Relaxed structures from a DFT study of the hcp Ru(0001) / about 10 Å of melt-quenched Ti2ON / hcp Ru(0001) junction

They can include metastable forms and reference structures, such as a clean host or a free molecule. Learned potentials proposed many of the starting structures, and made any amorphous part.

The stack (N17O17Ru120Ti34), relaxed in r2SCAN under constraints:
188
Lattice="9.3681 0 0 -4.6841 8.1131 0 0 0 43" pbc="T T F"
Ru 3.123 0 6.5
Ru 7.807 0 6.5
Ru 0.781 1.352 6.5
Ru 5.465 1.352 6.5
Ru -1.561 2.704 6.5
Ru 3.123 2.704 6.5
Ru 0.781 4.057 6.5
Ru 5.465 4.057 6.5
Ru -1.561 5.409 6.5
Ru 3.123 5.409 6.5
Ru -3.903 6.761 6.5
Ru 0.781 6.761 6.5
Ru 0 0 8.631
Ru 4.684 0 8.631
Ru 2.342 1.352 8.631
Ru 7.026 1.352 8.631
Ru 0 2.704 8.631
Ru 4.684 2.704 8.631
Ru -2.342 4.057 8.631
Ru 2.342 4.057 8.631
Ru 0 5.409 8.631
Ru 4.684 5.409 8.631
Ru -2.342 6.761 8.631
Ru 2.342 6.761 8.631
Ru 7.8 0.002 10.753
Ru 0.783 1.353 10.757
Ru 5.453 1.366 10.764
Ru 3.134 2.714 10.768
Ru 7.792 2.716 10.77
Ru 0.79 4.056 10.755
Ru 5.46 4.06 10.777
Ru -1.573 5.398 10.767
Ru 3.126 5.406 10.768
Ru 5.457 6.748 10.76
Ru 0.778 6.756 10.754
Ru -1.567 8.11 10.759
Ru 4.677 0.006 12.848
Ru -0.005 2.712 12.849
Ru -4.67 8.11 12.842
Ru 2.362 1.363 12.861
Ru 7.009 1.364 12.875
Ru 2.341 4.045 12.875
Ru 6.99 4.064 12.94
Ru -0.01 5.367 12.85
Ru 4.672 5.408 12.935
Ru 2.345 6.745 12.888
Ru -2.342 6.752 12.857
Ru 4.675 2.732 12.956
Ru 7.834 0.062 14.917
Ru 0.767 1.363 14.929
Ru 0.678 6.727 14.868
Ru 5.434 1.381 15.015
Ru 7.776 2.703 14.991
Ru -3.87 6.837 15.045
Ru -1.559 8.098 14.999
Ru 3.108 2.695 15.106
Ru 0.783 3.988 15.066
Ru -1.552 5.407 15.083
Ru 3.041 5.394 15.072
Ru 5.457 4.065 15.197
Ti 1.905 7.351 16.845
Ti 4.403 6.015 17.139
Ti -0.06 1.066 17.187
Ti 6.322 2.469 17.222
Ti 3.586 1.197 17.314
N 5.557 4.288 17.31
Ti -0.471 4.402 17.252
Ti -2.438 6.745 17.314
Ti 2.318 3.962 17.634
O 1.03 5.694 17.644
N 5.477 0.578 17.868
O -1.138 2.571 17.867
O 1.742 0.649 17.992
N 3.471 7.749 17.967
N 3.598 2.621 18.62
O -1.296 5.666 18.637
O 3.406 5.217 18.799
Ti 0.154 7.029 18.823
O -3.71 6.581 18.905
Ti 4.913 4.021 19.117
O 1.174 3.698 19.333
Ti 6.953 0.675 19.36
O 6.042 2.424 19.54
Ti 1.597 0.245 19.901
Ti 3.927 6.903 19.894
N 1.718 6.873 19.954
N -0.389 0.736 20.29
N -0.988 7.871 20.308
O 6.208 4.627 20.489
Ti 2.331 4.913 20.539
Ti -1.827 5.978 20.549
Ti 4.245 1.658 20.555
Ti 0.408 2.538 20.715
N 2.073 1.563 21.343
Ti 6.823 2.988 21.367
N 3.908 3.718 21.354
O -3.358 6.938 21.445
N 6.168 1.087 21.638
Ti 0.784 7.306 21.7
N 3.285 6.48 21.82
O 1.154 4.085 21.901
Ti 8.096 0.552 22.094
Ti 5.015 5.223 22.102
N -0.821 2.415 22.42
N -0.855 6.295 22.354
Ti -1.946 8.029 22.477
Ti -0.583 4.398 22.633
Ti 2.647 2.892 22.716
O 6.6 4.152 22.88
Ti 5.161 1.311 23.478
Ti 2.95 6.362 23.681
N 1.173 7.455 23.811
N 8.513 0.034 24.103
N 4.794 5.468 24.076
O 3.935 2.613 24.25
O 2.309 4.616 24.151
O 1.271 2.361 24.26
N -2.415 7.558 24.347
O -0.758 4.627 24.541
Ti -0.558 1.855 24.628
O 6.74 2.111 24.551
Ti -0.542 6.769 24.589
Ti 6.57 4.051 24.976
Ti 2.685 1.234 25.106
Ti 5.265 7.091 25.156
Ti 6.723 0.22 25.445
Ti 3.88 4.256 25.398
Ti 0.937 4.218 25.46
Ru 0.516 0.401 27.336
Ru 5.067 0.359 27.308
Ru 0.499 5.858 27.313
Ru 2.897 7.025 27.34
Ru -1.855 7.11 27.342
Ru 7.568 1.731 27.396
Ru 0.465 2.986 27.43
Ru 5.202 3.072 27.381
Ru -1.828 4.404 27.358
Ru 5.212 5.717 27.382
Ru 2.846 1.735 27.465
Ru 2.765 4.396 27.502
Ru 6.732 0.344 29.442
Ru 2.047 0.337 29.504
Ru 4.407 1.708 29.517
Ru 6.744 3.073 29.497
Ru -0.279 4.418 29.515
Ru 4.415 4.396 29.537
Ru -2.606 5.756 29.483
Ru 2.042 5.793 29.527
Ru -0.3 7.118 29.499
Ru 4.397 7.115 29.467
Ru -0.312 1.68 29.558
Ru 2.044 3.031 29.578
Ru 0.489 0.34 31.632
Ru 5.179 0.345 31.619
Ru 2.841 1.694 31.643
Ru 7.505 1.699 31.627
Ru 5.183 3.047 31.633
Ru 0.479 3.052 31.635
Ru -1.851 4.409 31.627
Ru 2.832 4.416 31.634
Ru 0.493 5.771 31.63
Ru 5.183 5.764 31.62
Ru -1.85 7.108 31.626
Ru 2.84 7.117 31.63
Ru 2.057 0.35 33.764
Ru 6.741 0.35 33.764
Ru -0.285 1.702 33.764
Ru 4.399 1.702 33.764
Ru 2.057 3.054 33.764
Ru 6.741 3.054 33.764
Ru -0.285 4.406 33.764
Ru 4.399 4.406 33.764
Ru -2.627 5.758 33.764
Ru 2.057 5.758 33.764
Ru -0.285 7.11 33.764
Ru 4.399 7.11 33.764
Ru 0.496 0.35 35.895
Ru 5.18 0.35 35.895
Ru 2.838 1.702 35.895
Ru 7.522 1.702 35.895
Ru 0.496 3.054 35.895
Ru 5.18 3.054 35.895
Ru -1.846 4.406 35.895
Ru 2.838 4.406 35.895
Ru 0.496 5.758 35.895
Ru 5.18 5.758 35.895
Ru -1.846 7.11 35.895
Ru 2.838 7.11 35.895

The stack (N17O17Ru120Ti34), relaxed in r2SCAN under constraints:
188
Lattice="9.3681 0 0 -4.6841 8.1131 0 0 0 43" pbc="T T F"
Ru 3.123 0 6.5
Ru 7.807 0 6.5
Ru 0.781 1.352 6.5
Ru 5.465 1.352 6.5
Ru -1.561 2.704 6.5
Ru 3.123 2.704 6.5
Ru 0.781 4.057 6.5
Ru 5.465 4.057 6.5
Ru -1.561 5.409 6.5
Ru 3.123 5.409 6.5
Ru -3.903 6.761 6.5
Ru 0.781 6.761 6.5
Ru 0 0 8.631
Ru 4.684 0 8.631
Ru 2.342 1.352 8.631
Ru 7.026 1.352 8.631
Ru 0 2.704 8.631
Ru 4.684 2.704 8.631
Ru -2.342 4.057 8.631
Ru 2.342 4.057 8.631
Ru 0 5.409 8.631
Ru 4.684 5.409 8.631
Ru -2.342 6.761 8.631
Ru 2.342 6.761 8.631
Ru 7.802 0.002 10.746
Ru 0.798 1.354 10.747
Ru 5.454 1.35 10.778
Ru 3.125 2.701 10.766
Ru 7.802 2.707 10.75
Ru 5.462 4.049 10.77
Ru 0.776 4.06 10.769
Ru -1.567 5.418 10.765
Ru 3.126 5.403 10.752
Ru -3.889 6.748 10.764
Ru 0.777 6.764 10.77
Ru -1.555 8.106 10.768
Ru 0.01 2.669 12.836
Ru -4.657 8.112 12.795
Ru 2.357 1.358 12.912
Ru 7.008 1.368 12.882
Ru 4.671 2.705 12.937
Ru -2.342 4.068 12.885
Ru 2.339 4.062 12.864
Ru -0.014 5.421 12.901
Ru 4.696 5.4 12.873
Ru 2.344 6.756 12.865
Ru 0 8.099 12.905
Ru -2.35 6.763 12.961
Ru 7.817 0.012 14.865
Ru 0.811 1.381 15.049
Ru -1.561 2.731 14.965
Ru 3.106 2.733 15.028
Ru 0.694 4.025 14.963
Ru 5.499 4.075 15.023
Ru -1.578 5.423 15.021
Ru 3.141 5.424 15.02
Ru 0.825 6.72 15.046
Ru 5.434 1.303 15.094
Ru 5.441 6.742 15.09
Ru -1.56 8.09 15.072
N 9.258 0.098 16.315
Ti 1.808 4.569 16.913
N 5.353 1.024 17.203
Ti 6.549 2.732 17.159
Ti 2.566 7.885 17.2
Ti -0.157 2.036 17.433
Ti 3.729 2.167 17.362
Ti 4.823 5.279 17.377
Ti -0.041 7.279 17.422
Ti -3.098 7.83 17.376
O 1.57 3.015 18.173
N 7.473 1.392 18.325
O -1.081 3.718 18.309
O 0.835 5.604 18.262
N 5.057 3.548 18.39
O 3.444 6.415 18.386
O 2.979 0.606 18.459
N -3.044 6.218 18.591
N 0.468 0.705 18.89
Ti -2.529 4.431 19.327
Ti 5.715 1.176 19.424
Ti 0.558 4.193 19.535
O 0.116 7.48 19.459
Ti 1.978 6.742 19.749
Ti 1.916 1.697 19.838
Ti 4.85 7.097 19.823
Ti -1.712 7.068 19.935
Ti 8.272 1.384 20.176
O 2.544 3.698 20.326
Ti 4.51 3.461 20.403
N 6.52 2.826 20.66
O -1.287 5.113 20.675
N 4.196 1.648 20.775
O 0.2 2.726 20.765
N 6.689 0.25 20.953
O 1.047 5.45 20.994
O 3.49 6.123 20.99
N 0.064 0.239 21.464
O -1.308 7.281 21.905
Ti 2.632 4.666 22.024
Ti 3.161 1.033 22.249
Ti -2.05 3.784 22.181
Ti 5.871 1.547 22.307
O 4.429 4.114 22.296
Ti -0.233 5.684 22.432
Ti -3.392 7.081 22.447
Ti 3.195 7.715 22.411
Ti 0.596 1.884 22.568
O 2.126 3.087 23.094
O -2.693 5.399 23.089
N -0.406 3.776 23.296
O 1.678 5.85 23.294
N 1.822 0.45 23.666
N 4.328 1.245 23.71
N 4.395 6.65 23.711
N 6.931 0.464 23.892
N 6.416 3.055 23.865
Ti 4.895 4.734 24.212
O -0.558 6.169 24.389
Ti -1.176 2.081 24.511
Ti 1.009 4.357 24.617
Ti 2.959 2.498 24.844
Ti -1.834 4.68 24.837
Ti -1.265 7.858 24.828
Ti 2.657 6.742 24.947
Ti 5.689 1.554 25.02
Ti -4.149 7.989 25.032
N 3.078 4.505 25.181
Ru 4.172 3.686 26.808
Ru 1.686 2.291 26.884
Ru -0.536 3.69 26.942
Ru 6.414 5.103 26.924
Ru 8.774 1.025 26.998
Ru 1.86 5.047 26.961
Ru 4.123 0.954 27.053
Ru 6.586 2.383 27.102
Ru -0.527 6.401 27.07
Ru 4.157 6.416 27.067
Ru -2.793 7.747 27.07
Ru 1.725 7.788 27.083
Ru 4.916 2.371 29.144
Ru 2.585 3.666 29.115
Ru 0.259 5.029 29.116
Ru -2.096 6.37 29.141
Ru 2.555 1.023 29.154
Ru 7.257 0.983 29.171
Ru 0.233 2.349 29.162
Ru -2.107 3.729 29.168
Ru 4.919 5.015 29.17
Ru 2.573 6.394 29.15
Ru 0.223 7.73 29.177
Ru -4.457 7.751 29.152
Ru -0.542 0.986 31.262
Ru 4.135 0.99 31.268
Ru 1.794 2.339 31.272
Ru 6.477 2.344 31.271
Ru -0.544 3.693 31.265
Ru 4.129 3.69 31.266
Ru -2.893 5.048 31.273
Ru 1.801 5.033 31.259
Ru -0.541 6.38 31.281
Ru 4.141 6.392 31.263
Ru -2.883 7.745 31.26
Ru 1.799 7.744 31.279
Ru 2.578 0.983 33.398
Ru 7.262 0.983 33.398
Ru 0.236 2.335 33.398
Ru 4.92 2.335 33.398
Ru -2.106 3.687 33.398
Ru 2.578 3.687 33.398
Ru 0.236 5.039 33.398
Ru 4.92 5.039 33.398
Ru -2.106 6.391 33.398
Ru 2.578 6.391 33.398
Ru -4.448 7.744 33.398
Ru 0.236 7.744 33.398
Ru -0.545 0.983 35.529
Ru 4.139 0.983 35.529
Ru 1.797 2.335 35.529
Ru 6.481 2.335 35.529
Ru -0.545 3.687 35.529
Ru 4.139 3.687 35.529
Ru -2.887 5.039 35.529
Ru 1.797 5.039 35.529
Ru -0.545 6.391 35.529
Ru 4.139 6.391 35.529
Ru -2.887 7.744 35.529
Ru 1.797 7.744 35.529

The stack (N17O17Ru120Ti34), relaxed in r2SCAN under constraints:
188
Lattice="9.3681 0 0 -4.6841 8.1131 0 0 0 43" pbc="T T F"
Ru 3.123 0 6.5
Ru 7.807 0 6.5
Ru 0.781 1.352 6.5
Ru 5.465 1.352 6.5
Ru -1.561 2.704 6.5
Ru 3.123 2.704 6.5
Ru 0.781 4.057 6.5
Ru 5.465 4.057 6.5
Ru -1.561 5.409 6.5
Ru 3.123 5.409 6.5
Ru -3.903 6.761 6.5
Ru 0.781 6.761 6.5
Ru 0 0 8.631
Ru 4.684 0 8.631
Ru 2.342 1.352 8.631
Ru 7.026 1.352 8.631
Ru 0 2.704 8.631
Ru 4.684 2.704 8.631
Ru -2.342 4.057 8.631
Ru 2.342 4.057 8.631
Ru 0 5.409 8.631
Ru 4.684 5.409 8.631
Ru -2.342 6.761 8.631
Ru 2.342 6.761 8.631
Ru -1.563 5.402 10.748
Ru 3.118 0.01 10.76
Ru 7.805 0.009 10.757
Ru 0.778 1.362 10.77
Ru 5.464 1.359 10.753
Ru 3.126 2.713 10.768
Ru 7.802 2.701 10.767
Ru 0.781 4.046 10.755
Ru 5.46 4.047 10.771
Ru 3.12 5.402 10.763
Ru 0.781 6.765 10.758
Ru 5.46 6.758 10.751
Ru -2.367 6.759 12.825
Ru 2.345 6.776 12.846
Ru 4.676 0.009 12.865
Ru 7.008 1.34 12.911
Ru 2.343 1.382 12.9
Ru -0.011 2.715 12.908
Ru 4.69 2.691 12.922
Ru -2.341 4.065 12.899
Ru 2.332 4.068 12.918
Ru 0.006 5.403 12.854
Ru 4.686 5.426 12.878
Ru -4.675 8.103 12.857
Ru -1.529 5.496 14.923
Ru 0.748 1.347 15.001
Ru 7.729 2.669 15.048
Ru 0.754 4.104 15.045
Ru 5.451 4.085 15.018
Ru 3.105 5.474 14.988
Ru 0.805 6.729 15.026
Ru -1.595 8.062 14.95
Ru 3.156 8.085 14.999
Ru 5.4 1.292 15.053
Ru 3.175 2.867 15.074
Ru 5.473 6.726 15.107
Ti 2.477 1.39 16.934
Ti -2.254 4.415 17.01
Ti 6.958 0.431 17.179
N 7.367 2.434 17.217
Ti -0.016 2.717 17.152
Ti -0.465 7.245 17.153
N 3.25 3.312 17.269
Ti 1.898 5.184 17.303
Ti -4.459 7.894 17.307
Ti 5.089 2.395 17.397
Ti 4.483 5.09 17.406
O -1.401 5.779 18.165
N 3.728 0.797 18.318
N 1 1.409 18.43
O 0.759 4.029 18.498
N 1.228 6.977 18.451
O 5.791 3.958 18.586
O 5.417 6.623 18.71
Ti 2.442 2.896 19.116
O 3.172 5.009 19.102
Ti 0.096 5.647 19.548
Ti 2.972 7.054 19.453
Ti -2.65 8.022 19.483
Ti 5.003 0.367 19.708
Ti -2.647 5.418 19.724
Ti -0.229 1.654 19.977
N 7.135 0.897 20.2
Ti 6.12 2.752 20.266
O -1.427 3.8 20.364
N 4.076 2.566 20.497
N -1.144 7.03 20.505
N 0.846 0.25 20.953
O 1.124 2.753 20.988
Ti 3.754 4.556 20.952
O 1.202 5.428 20.987
O 3.575 6.521 21.24
N 5.707 4.881 21.36
Ti 6.949 0.619 22.148
Ti 5.386 6.757 22.222
Ti -2.133 3.919 22.338
Ti 0.806 4.178 22.318
N 6.111 2.277 22.394
Ti -0.496 7.332 22.362
Ti 4.153 2.324 22.48
Ti 0.993 1.442 22.574
N 2.819 4.123 22.687
O -0.824 5.365 22.691
O 2.98 0.776 22.82
O -0.534 2.773 22.869
O 8.767 0.047 23.012
Ti 2.987 6.034 23.076
O 1.437 7.24 23.054
N -3.228 6.632 24.14
O 6.913 3.962 24.326
O 4.374 3.124 24.351
O -0.551 7.263 24.426
N 1.182 1.673 24.742
Ti 2.296 3.501 24.834
N 0.594 4.655 24.85
Ti -0.525 2.823 24.95
Ti 5.077 5.096 24.889
Ti -1.354 5.494 24.919
Ti 2.513 0.115 25.003
N 3.281 6.124 24.985
Ti 4.382 8.011 24.997
N 7.564 1.143 25.061
Ti 1.253 6.626 25.118
Ti 6.053 2.329 25.155
Ru 0.989 2.084 27.011
Ru 0.836 4.805 27.027
Ru 7.837 0.887 27.143
Ru 3.282 6.213 27.057
Ru 3.27 3.47 27.219
Ru 5.653 4.836 27.228
Ru -3.718 7.529 27.249
Ru 3.298 0.804 27.286
Ru -1.489 3.547 27.255
Ru -1.477 6.292 27.273
Ru 0.872 7.624 27.292
Ru 5.537 2.162 27.418
Ru 1.685 3.509 29.219
Ru 1.682 0.813 29.321
Ru -0.628 2.157 29.266
Ru -0.631 4.869 29.312
Ru 4.022 4.877 29.299
Ru 1.702 6.198 29.255
Ru 4.015 7.571 29.271
Ru 6.394 0.797 29.395
Ru 6.387 3.52 29.421
Ru -2.998 6.209 29.383
Ru -0.644 7.573 29.405
Ru 3.993 2.182 29.456
Ru 3.232 0.806 31.485
Ru 7.961 0.817 31.466
Ru 0.911 2.176 31.45
Ru 5.598 2.159 31.482
Ru -1.407 3.508 31.462
Ru 3.229 3.544 31.478
Ru 0.921 4.866 31.451
Ru 5.578 4.873 31.468
Ru -1.429 6.207 31.477
Ru 3.247 6.228 31.45
Ru -3.789 7.578 31.457
Ru 0.927 7.552 31.472
Ru 1.691 0.813 33.596
Ru 6.375 0.813 33.596
Ru -0.651 2.165 33.596
Ru 4.033 2.165 33.596
Ru 1.691 3.518 33.596
Ru 6.375 3.518 33.596
Ru -0.651 4.87 33.596
Ru 4.033 4.87 33.596
Ru -2.993 6.222 33.596
Ru 1.691 6.222 33.596
Ru -0.651 7.574 33.596
Ru 4.033 7.574 33.596
Ru 3.252 0.813 35.727
Ru 7.936 0.813 35.727
Ru 0.91 2.165 35.727
Ru 5.594 2.165 35.727
Ru -1.432 3.518 35.727
Ru 3.252 3.518 35.727
Ru 0.91 4.87 35.727
Ru 5.594 4.87 35.727
Ru -1.432 6.222 35.727
Ru 3.252 6.222 35.727
Ru -3.774 7.574 35.727
Ru 0.91 7.574 35.727

One of the parted halves (N13O12Ru60Ti24), relaxed in r2SCAN with the first 24 atoms held:
109
Lattice="9.3681 0 0 -4.6841 8.1131 0 0 0 43" pbc="T T F"
Ru 3.123 0 6.5
Ru 7.807 0 6.5
Ru 0.781 1.352 6.5
Ru 5.465 1.352 6.5
Ru -1.561 2.704 6.5
Ru 3.123 2.704 6.5
Ru 0.781 4.057 6.5
Ru 5.465 4.057 6.5
Ru -1.561 5.409 6.5
Ru 3.123 5.409 6.5
Ru -3.903 6.761 6.5
Ru 0.781 6.761 6.5
Ru 0 0 8.631
Ru 4.684 0 8.631
Ru 2.342 1.352 8.631
Ru 7.026 1.352 8.631
Ru 0 2.704 8.631
Ru 4.684 2.704 8.631
Ru -2.342 4.057 8.631
Ru 2.342 4.057 8.631
Ru 0 5.409 8.631
Ru 4.684 5.409 8.631
Ru -2.342 6.761 8.631
Ru 2.342 6.761 8.631
Ru 0.78 6.757 10.748
Ru 3.117 0 10.755
Ru 7.799 0.007 10.753
Ru 0.785 1.359 10.762
Ru 5.46 1.364 10.766
Ru 3.133 2.71 10.771
Ru 7.797 2.714 10.768
Ru 0.79 4.041 10.754
Ru 5.467 4.062 10.778
Ru -1.575 5.394 10.763
Ru 3.128 5.401 10.765
Ru 5.458 6.749 10.763
Ru 0.009 0.003 12.842
Ru 4.668 0.012 12.842
Ru -0.004 5.371 12.817
Ru -2.332 6.759 12.845
Ru 2.369 1.358 12.871
Ru 7.008 1.37 12.895
Ru -0.016 2.715 12.899
Ru 4.68 2.728 12.944
Ru 2.341 4.038 12.881
Ru 4.676 5.404 12.93
Ru 2.345 6.75 12.871
Ru 6.997 4.062 12.959
Ru 0.699 6.733 14.844
Ru 7.815 0.027 14.919
Ru 0.78 1.36 14.932
Ru 5.447 1.362 15.03
Ru 7.797 2.694 15.044
Ru -3.871 6.856 15.005
Ru -1.555 8.096 15.042
Ru 3.107 2.703 15.086
Ru 0.783 4.002 15.085
Ru -1.525 5.397 15.059
Ru 3.013 5.399 15.061
Ru 5.473 4.113 15.178
Ti 1.711 7.386 16.874
Ti 4.252 6.209 17.072
Ti -0.119 1.185 17.188
N 5.636 4.554 17.242
Ti 5.856 2.494 17.276
Ti -0.445 4.369 17.327
Ti -2.479 6.24 17.267
Ti 3.367 1.118 17.353
O -1.418 2.606 17.511
Ti 2.312 3.955 17.582
O 0.969 5.711 17.67
N 3.378 7.866 17.899
N 5.305 0.572 18.002
O 1.553 1.166 18.12
N 3.841 2.758 18.384
O 3.346 5.263 18.724
O -1.31 5.53 18.796
O -3.772 6.677 18.773
Ti 0.002 6.992 18.91
Ti 4.975 4.278 19.027
Ti 6.917 0.717 19.306
O 1.075 3.722 19.332
O 6.099 2.546 19.55
Ti 1.769 0.196 19.819
N 1.766 6.952 19.824
Ti 3.897 6.951 19.826
N -0.29 0.786 20.256
Ti 4.417 1.653 20.386
O 6.173 4.722 20.457
Ti 2.126 5.089 20.466
N -0.896 7.757 20.503
Ti 0.519 2.572 20.755
Ti -1.672 5.838 20.882
N 2.35 1.683 21.088
N 6.317 1 21.483
Ti 6.614 3.042 21.534
O -3.208 7.042 21.593
Ti 1.03 7.241 21.633
N 3.29 6.546 21.83
Ti 8.142 0.617 21.935
Ti 4.947 5.278 21.915
N 4.691 3.238 21.995
O 1.331 4.066 22.104
N -0.857 2.514 22.299
Ti -1.713 8 22.323
Ti 2.883 2.949 22.364
Ti -0.536 4.49 22.703
O -2.465 4.678 22.704
N -0.476 6.534 22.721

One of the parted halves (N4O5Ru60Ti10), relaxed in r2SCAN with the first 24 atoms held:
79
Lattice="9.3681 0 0 -4.6841 8.1131 0 0 0 43" pbc="T T F"
Ru 2.057 0.35 33.764
Ru 6.741 0.35 33.764
Ru -0.285 1.702 33.764
Ru 4.399 1.702 33.764
Ru 2.057 3.054 33.764
Ru 6.741 3.054 33.764
Ru -0.285 4.406 33.764
Ru 4.399 4.406 33.764
Ru -2.627 5.758 33.764
Ru 2.057 5.758 33.764
Ru -0.285 7.11 33.764
Ru 4.399 7.11 33.764
Ru 0.496 0.35 35.895
Ru 5.18 0.35 35.895
Ru 2.838 1.702 35.895
Ru 7.522 1.702 35.895
Ru 0.496 3.054 35.895
Ru 5.18 3.054 35.895
Ru -1.846 4.406 35.895
Ru 2.838 4.406 35.895
Ru 0.496 5.758 35.895
Ru 5.18 5.758 35.895
Ru -1.846 7.11 35.895
Ru 2.838 7.11 35.895
Ti 2.808 6.266 23.196
O 2.786 4.515 24.076
N 1.35 7.031 24.175
N 4.229 7.038 24.203
O 1.216 1.699 24.349
O 4.364 1.688 24.306
O -0.283 4.346 24.332
O 7.488 1.67 24.352
N 5.926 4.345 24.361
Ti 5.917 0.741 25.025
Ti 4.351 3.516 25.038
N -1.862 7.084 25.015
Ti -0.329 0.734 25.059
Ti 2.794 0.863 25.12
Ti -1.89 3.49 25.068
Ti -0.206 6.127 25.07
Ti 5.821 6.136 25.061
Ti 1.284 3.485 25.184
Ti 2.772 6.077 25.532
Ru 0.517 0.302 27.346
Ru 5.128 0.348 27.323
Ru -1.849 7.085 27.295
Ru 7.507 1.707 27.387
Ru 2.855 1.782 27.36
Ru 0.426 3.038 27.371
Ru 5.224 3.009 27.368
Ru 2.846 4.34 27.416
Ru -1.835 4.45 27.393
Ru 0.552 5.696 27.358
Ru 5.078 5.725 27.382
Ru 2.863 7.273 27.501
Ru 2.071 0.353 29.475
Ru -0.287 1.681 29.526
Ru 4.394 1.703 29.505
Ru 6.746 3.07 29.523
Ru -0.29 4.405 29.511
Ru 4.402 4.386 29.532
Ru -2.644 5.774 29.493
Ru 2.059 5.755 29.533
Ru -0.29 7.097 29.471
Ru 4.417 7.108 29.534
Ru 6.694 0.373 29.553
Ru 2.026 3.047 29.55
Ru 0.508 0.349 31.634
Ru 5.161 0.342 31.633
Ru 2.832 1.697 31.629
Ru 7.519 1.708 31.629
Ru 0.485 3.054 31.637
Ru 5.181 3.05 31.633
Ru -1.854 4.418 31.628
Ru 2.836 4.404 31.631
Ru 0.491 5.764 31.627
Ru 5.177 5.752 31.638
Ru -1.848 7.112 31.611
Ru 2.833 7.116 31.635

One of the parted halves (N4O5Ru60Ti10, net moment 0.4 μB), relaxed in r2SCAN with the first 24 atoms held:
79
Lattice="9.3681 0 0 -4.6841 8.1131 0 0 0 43" pbc="T T F"
Ru 2.057 0.35 33.764
Ru 6.741 0.35 33.764
Ru -0.285 1.702 33.764
Ru 4.399 1.702 33.764
Ru 2.057 3.054 33.764
Ru 6.741 3.054 33.764
Ru -0.285 4.406 33.764
Ru 4.399 4.406 33.764
Ru -2.627 5.758 33.764
Ru 2.057 5.758 33.764
Ru -0.285 7.11 33.764
Ru 4.399 7.11 33.764
Ru 0.496 0.35 35.895
Ru 5.18 0.35 35.895
Ru 2.838 1.702 35.895
Ru 7.522 1.702 35.895
Ru 0.496 3.054 35.895
Ru 5.18 3.054 35.895
Ru -1.846 4.406 35.895
Ru 2.838 4.406 35.895
Ru 0.496 5.758 35.895
Ru 5.18 5.758 35.895
Ru -1.846 7.11 35.895
Ru 2.838 7.11 35.895
Ti 2.803 6.273 23.194
O 2.779 4.523 24.076
N 1.347 7.037 24.175
N 4.212 7.044 24.206
O 4.354 1.692 24.305
O -0.292 4.351 24.33
O 1.206 1.704 24.351
O 7.479 1.678 24.352
N 5.915 4.353 24.36
Ti 5.907 0.751 25.022
Ti 4.343 3.521 25.035
N -1.87 7.087 25.01
Ti -0.338 0.743 25.063
Ti 2.784 0.865 25.122
Ti -1.9 3.497 25.065
Ti -0.214 6.132 25.068
Ti 5.811 6.145 25.06
Ti 1.274 3.49 25.182
Ti 2.752 6.079 25.563
Ru 0.519 0.304 27.346
Ru 5.127 0.35 27.321
Ru -1.85 7.085 27.295
Ru 7.505 1.711 27.384
Ru 2.855 1.782 27.36
Ru 0.425 3.038 27.37
Ru 5.225 3.009 27.366
Ru 2.847 4.338 27.415
Ru -1.836 4.451 27.393
Ru 0.546 5.696 27.354
Ru 5.079 5.726 27.382
Ru 2.87 7.274 27.5
Ru 2.072 0.354 29.477
Ru -0.287 1.68 29.527
Ru 4.394 1.703 29.504
Ru 6.746 3.07 29.523
Ru -0.291 4.404 29.512
Ru 4.402 4.387 29.532
Ru -2.643 5.774 29.494
Ru 2.059 5.754 29.534
Ru -0.29 7.098 29.469
Ru 4.419 7.108 29.536
Ru 6.692 0.373 29.552
Ru 2.025 3.047 29.551
Ru 0.509 0.349 31.635
Ru 5.162 0.342 31.635
Ru 2.833 1.697 31.628
Ru 7.519 1.708 31.629
Ru 0.485 3.054 31.639
Ru 5.181 3.05 31.632
Ru -1.854 4.418 31.628
Ru 2.836 4.403 31.631
Ru 0.491 5.764 31.628
Ru 5.177 5.752 31.639
Ru -1.847 7.112 31.611
Ru 2.833 7.116 31.634
